Relaxed structures: In0.5625Ga0.4375As0.25Sb0.75/In0.9375Al0.0625As on GaSb(001)

Each layer is strained to the substrate's lattice, and an alloy is one quasirandom cell.

A superlattice of the two layers (AlAs30Ga11In36Sb18), relaxed in r2SCAN:
96
Lattice="8.6394 0 0 0 8.6394 0 0 0 37.057" pbc="T T T"
In 4.274 4.315 0.747
In 0.054 4.333 0.807
Ga 4.299 8.615 0.925
In 0.026 8.623 0.959
As 6.364 8.564 2.339
Sb 6.457 4.417 2.416
As 2.281 8.634 2.432
Sb 2.196 4.316 2.57
Ga 2.241 2.009 3.913
In 6.423 2.06 3.889
Ga 2.213 6.626 3.921
Ga 6.416 6.61 3.859
Sb 8.612 6.569 5.335
Sb 0.099 2.092 5.412
Sb 4.338 6.545 5.509
Sb 4.244 2.122 5.618
In 0.046 4.345 7.03
Ga 4.28 4.364 7.027
Ga 4.374 8.62 7.15
In 8.557 8.634 7.194
As 6.346 0.02 8.613
Sb 6.37 4.283 8.607
Sb 2.277 4.394 8.74
Sb 2.262 8.569 8.708
In 6.417 6.577 10.197
In 6.318 2.038 10.306
Ga 2.237 6.515 10.293
In 2.298 2.123 10.411
Sb 0.084 6.549 11.764
Sb 8.6 2.111 11.907
Sb 4.249 6.59 11.952
As 4.338 1.98 12.073
In 4.311 4.227 13.428
In 0.025 4.378 13.467
Ga 4.289 0.02 13.624
In 0.031 8.599 13.661
As 6.374 8.553 15.032
As 2.264 0.009 15.138
Sb 6.472 4.43 15.128
Sb 2.181 4.3 15.203
Ga 2.186 2.034 16.607
In 6.472 2.05 16.581
Ga 2.203 6.597 16.579
Ga 6.434 6.622 16.579
Sb 0 6.555 18.061
Sb 0.095 2.097 18.182
Sb 4.24 2.126 18.221
Sb 4.317 6.535 18.15
In 0.021 4.356 19.807
In 4.3 4.347 19.881
In 0.023 8.61 19.943
In 4.301 8.63 19.971
As 6.489 0.001 21.43
As 2.141 4.334 21.406
As 6.499 4.324 21.351
As 2.154 8.635 21.487
In 6.489 2.181 22.915
In 6.487 6.462 22.91
In 2.152 2.183 22.967
In 2.156 6.464 22.96
As 4.336 6.471 24.432
As 8.626 6.473 24.444
As 4.345 2.17 24.458
As 8.615 2.17 24.476
In 4.351 4.337 25.969
In 8.611 4.339 25.979
In 4.35 8.623 25.959
In 8.611 8.622 25.969
As 2.162 0.001 27.438
As 2.163 4.319 27.433
As 6.478 4.422 27.534
As 6.479 8.538 27.54
In 2.159 2.166 28.942
In 6.482 2.167 28.939
In 2.16 6.473 28.94
Al 6.48 6.472 28.94
As 4.426 6.465 30.344
As 8.534 6.455 30.349
As 4.324 2.173 30.436
As 8.636 2.18 30.446
In 4.346 4.341 31.932
In 4.35 8.617 31.879
In 8.61 8.612 31.875
In 8.612 4.343 31.964
As 2.159 8.626 33.334
As 2.177 4.33 33.446
As 6.483 8.635 33.416
As 6.461 4.32 33.515
In 2.172 2.105 34.908
In 2.179 6.531 34.909
In 6.467 2.112 34.978
In 6.459 6.523 34.981
As 0.022 2.118 36.445
As 0.031 6.522 36.419
As 4.298 2.001 36.5
As 4.287 6.616 36.489
